Relaxed structures from a DFT study of ZrCl4 adsorbed on bare Al(111)

They can include metastable forms and reference structures, such as a clean host or a free molecule. Learned potentials proposed many of the starting structures, and made any amorphous part.

The free adsorbate (4 Cl and 1 Zr atoms), relaxed in r2SCAN+rVV10:
5
pbc="F F F"
Zr 0 -0.001 0
Cl -1.569 -0.991 -1.399
Cl 2.097 -0.096 -0.996
Cl -0.581 2.218 0.367
Cl 0.053 -1.131 2.029

A slab (64 Al, 4 Cl and 1 Zr atoms), relaxed in r2SCAN+rVV10 with the first 32 atoms held:
69
Lattice="11.281 0 0 -5.6405 9.7697 0 0 0 28" pbc="T T F"
Al 0 1.628 5
Al 2.82 1.628 5
Al 5.641 1.628 5
Al 8.461 1.628 5
Al -1.41 4.071 5
Al 1.41 4.071 5
Al 4.23 4.071 5
Al 7.051 4.071 5
Al -2.82 6.513 5
Al 0 6.513 5
Al 2.82 6.513 5
Al 5.641 6.513 5
Al -4.23 8.956 5
Al -1.41 8.956 5
Al 1.41 8.956 5
Al 4.23 8.956 5
Al 1.41 0.814 7.303
Al 4.23 0.814 7.303
Al 7.051 0.814 7.303
Al 9.871 0.814 7.303
Al 0 3.257 7.303
Al 2.82 3.257 7.303
Al 5.641 3.257 7.303
Al 8.461 3.257 7.303
Al -1.41 5.699 7.303
Al 1.41 5.699 7.303
Al 4.23 5.699 7.303
Al 7.051 5.699 7.303
Al -2.82 8.141 7.303
Al 0 8.141 7.303
Al 2.82 8.141 7.303
Al 5.641 8.141 7.303
Al -0.002 0.008 9.61
Al 2.813 0.008 9.587
Al 5.643 0.011 9.599
Al 8.46 0.004 9.606
Al -1.395 2.447 9.596
Al 1.41 2.453 9.589
Al 4.233 2.462 9.581
Al 7.069 2.481 9.618
Al 0.006 4.91 9.624
Al 2.823 4.894 9.593
Al 5.662 4.895 9.61
Al 8.446 4.889 9.624
Al -1.388 7.317 9.627
Al 1.397 7.313 9.614
Al 4.228 7.34 9.598
Al 7.038 7.346 9.588
Al 0.023 1.618 11.92
Al 2.825 1.64 11.901
Al 5.646 1.643 11.881
Al 8.463 1.596 11.905
Al -1.396 4.038 11.875
Al 1.428 4.057 11.896
Al 4.239 4.085 11.884
Al 2.798 6.506 11.899
Al 5.603 6.549 11.891
Al -2.852 6.554 11.867
Al 1.389 8.946 11.902
Al -4.244 8.983 11.919
Al -1.412 8.975 11.891
Al 4.223 8.956 11.934
Al 7.072 4.105 12.234
Al -0.034 6.479 12.265
Zr -2.167 5.262 14.375
Cl 6.857 4.022 14.577
Cl 0.089 6.508 14.603
Cl -3.233 7.189 15.32
Cl -1.129 3.343 15.36

A slab (64 Al, 4 Cl and 1 Zr atoms), relaxed in r2SCAN+rVV10 with the first 32 atoms held:
69
Lattice="11.281 0 0 -5.6405 9.7697 0 0 0 28" pbc="T T F"
Al 0 1.628 5
Al 2.82 1.628 5
Al 5.641 1.628 5
Al 8.461 1.628 5
Al -1.41 4.071 5
Al 1.41 4.071 5
Al 4.23 4.071 5
Al 7.051 4.071 5
Al -2.82 6.513 5
Al 0 6.513 5
Al 2.82 6.513 5
Al 5.641 6.513 5
Al -4.23 8.956 5
Al -1.41 8.956 5
Al 1.41 8.956 5
Al 4.23 8.956 5
Al 1.41 0.814 7.303
Al 4.23 0.814 7.303
Al 7.051 0.814 7.303
Al 9.871 0.814 7.303
Al 0 3.257 7.303
Al 2.82 3.257 7.303
Al 5.641 3.257 7.303
Al 8.461 3.257 7.303
Al -1.41 5.699 7.303
Al 1.41 5.699 7.303
Al 4.23 5.699 7.303
Al 7.051 5.699 7.303
Al -2.82 8.141 7.303
Al 0 8.141 7.303
Al 2.82 8.141 7.303
Al 5.641 8.141 7.303
Al 2.829 0.007 9.585
Al 8.445 0.003 9.606
Al 11.252 0.036 9.597
Al -1.404 2.442 9.624
Al 1.374 2.416 9.63
Al 7.049 2.45 9.6
Al 4.223 2.453 9.605
Al -2.818 4.904 9.618
Al -0.016 4.887 9.614
Al 2.807 4.885 9.612
Al 5.626 4.886 9.61
Al -1.451 7.317 9.634
Al 1.391 7.329 9.608
Al 4.231 7.336 9.602
Al 7.063 7.295 9.606
Al 0 9.765 9.601
Al -4.238 8.96 11.739
Al 2.832 1.622 11.918
Al 5.651 1.635 11.913
Al 8.47 1.625 11.922
Al -1.417 4.075 11.924
Al 1.397 4.058 11.911
Al 4.225 4.072 11.936
Al 7.048 4.092 11.905
Al -0.028 6.522 11.933
Al 2.804 6.51 11.922
Al 5.632 6.515 11.928
Al -1.418 8.972 11.908
Al 1.401 8.956 11.937
Al 4.211 8.957 11.904
Al 0.003 1.584 12.277
Al -2.849 6.555 12.291
Zr -4.204 8.949 14.474
Cl 0.12 1.428 14.619
Cl -2.92 6.692 14.64
Cl 3.284 0.256 15.493
Cl 5.234 7.899 15.53

A slab (64 Al, 4 Cl and 1 Zr atoms), relaxed in rev-vdW-DF2 with the first 32 atoms held:
69
Lattice="11.4311 0 0 -5.7155 9.8996 0 0 0 28.3724" pbc="T T F"
Al 0 1.65 5.066
Al 2.857 1.65 5.066
Al 5.716 1.65 5.066
Al 8.573 1.65 5.066
Al -1.429 4.125 5.066
Al 1.429 4.125 5.066
Al 4.286 4.125 5.066
Al 7.145 4.125 5.066
Al -2.857 6.6 5.066
Al 0 6.6 5.066
Al 2.857 6.6 5.066
Al 5.716 6.6 5.066
Al -4.286 9.075 5.066
Al -1.429 9.075 5.066
Al 1.429 9.075 5.066
Al 4.286 9.075 5.066
Al 1.429 0.825 7.4
Al 4.286 0.825 7.4
Al 7.145 0.825 7.4
Al 10.002 0.825 7.4
Al 0 3.3 7.4
Al 2.858 3.3 7.4
Al 5.716 3.3 7.4
Al 8.573 3.3 7.4
Al -1.429 5.775 7.4
Al 1.429 5.775 7.4
Al 4.286 5.775 7.4
Al 7.145 5.775 7.4
Al -2.857 8.249 7.4
Al 0 8.249 7.4
Al 2.858 8.249 7.4
Al 5.716 8.249 7.4
Al 0.015 0.002 9.743
Al 2.868 0.003 9.714
Al 5.738 0.005 9.737
Al -1.397 2.468 9.723
Al 1.448 2.477 9.709
Al 4.309 2.491 9.713
Al 7.179 2.509 9.748
Al 0.023 4.97 9.746
Al 2.879 4.954 9.722
Al 5.75 4.955 9.73
Al -4.288 7.438 9.714
Al 1.432 7.404 9.74
Al 4.3 7.434 9.726
Al 2.875 9.894 9.739
Al 8.572 4.949 9.75
Al -1.386 7.409 9.755
Al -1.371 4.059 12.029
Al -2.869 6.649 12.025
Al 0.057 1.622 12.093
Al 2.901 1.648 12.061
Al 8.598 1.588 12.081
Al 5.758 1.661 12.062
Al 1.481 4.094 12.053
Al 4.337 4.13 12.055
Al 2.847 6.572 12.07
Al 5.692 6.621 12.05
Al 1.423 9.035 12.086
Al -4.266 9.095 12.09
Al -1.397 9.079 12.062
Al 4.3 9.057 12.104
Al 7.203 4.155 12.404
Al -0.014 6.534 12.462
Zr -2.169 5.315 14.484
Cl 7.005 4.087 14.768
Cl 0.097 6.536 14.816
Cl -1.094 3.315 15.319
Cl -3.248 7.307 15.33

A slab (64 Al, 4 Cl and 1 Zr atoms), relaxed in vdW-DF2 with the first 32 atoms held:
69
Lattice="11.5698 0 0 -5.7849 10.0198 0 0 0 28.7168" pbc="T T F"
Al 0 1.67 5.128
Al 2.892 1.67 5.128
Al 5.785 1.67 5.128
Al 8.678 1.67 5.128
Al -1.446 4.175 5.128
Al 1.446 4.175 5.128
Al 4.338 4.175 5.128
Al 7.231 4.175 5.128
Al -2.892 6.68 5.128
Al 0 6.68 5.128
Al 2.892 6.68 5.128
Al 5.785 6.68 5.128
Al -4.338 9.185 5.128
Al -1.446 9.185 5.128
Al 1.446 9.185 5.128
Al 4.338 9.185 5.128
Al 1.446 0.835 7.49
Al 4.338 0.835 7.49
Al 7.231 0.835 7.49
Al 10.124 0.835 7.49
Al 0 3.34 7.49
Al 2.892 3.34 7.49
Al 5.785 3.34 7.49
Al 8.678 3.34 7.49
Al -1.446 5.845 7.49
Al 1.446 5.845 7.49
Al 4.338 5.845 7.49
Al 7.231 5.845 7.49
Al -2.892 8.349 7.49
Al 0 8.349 7.49
Al 2.892 8.349 7.49
Al 5.785 8.349 7.49
Al 0.026 -0.001 9.847
Al 1.47 2.506 9.814
Al 4.367 2.518 9.834
Al 2.913 5.013 9.83
Al 5.822 5.012 9.822
Al -4.316 7.514 9.841
Al 1.457 7.491 9.836
Al 4.366 7.522 9.826
Al -2.871 10.013 9.83
Al -1.41 2.512 9.86
Al 7.27 2.537 9.854
Al -2.891 5.009 9.931
Al 0.015 5.027 9.865
Al -1.403 7.484 9.89
Al 0.032 10.013 9.864
Al 2.924 10.016 9.85
Al 0.075 1.642 12.223
Al 8.714 1.607 12.241
Al 2.951 1.662 12.205
Al 5.851 1.681 12.234
Al 1.506 4.147 12.181
Al 4.407 4.177 12.194
Al 2.907 6.647 12.194
Al 5.788 6.684 12.178
Al 1.465 9.13 12.24
Al -4.294 9.194 12.222
Al -1.387 9.172 12.234
Al 4.379 9.16 12.235
Al -1.379 4.138 12.262
Al -2.865 6.707 12.276
Al 7.276 4.207 12.73
Al 0.074 6.621 12.8
Zr -2.132 5.388 14.85
Cl 7.108 4.156 15.116
Cl 0.209 6.609 15.173
Cl -1.088 3.376 15.776
Cl -3.177 7.379 15.815

The free adsorbate (4 Cl and 1 Zr atoms), relaxed in rev-vdW-DF2:
5
pbc="F F F"
Zr 0 0 0
Cl -1.571 -0.993 -1.401
Cl 2.1 -0.097 -0.998
Cl -0.583 2.224 0.367
Cl 0.054 -1.134 2.032

The free adsorbate (4 Cl and 1 Zr atoms), relaxed in vdW-DF2:
5
pbc="F F F"
Zr 0 0 -0.001
Cl -1.597 -1.009 -1.424
Cl 2.135 -0.099 -1.014
Cl -0.593 2.259 0.373
Cl 0.054 -1.151 2.065
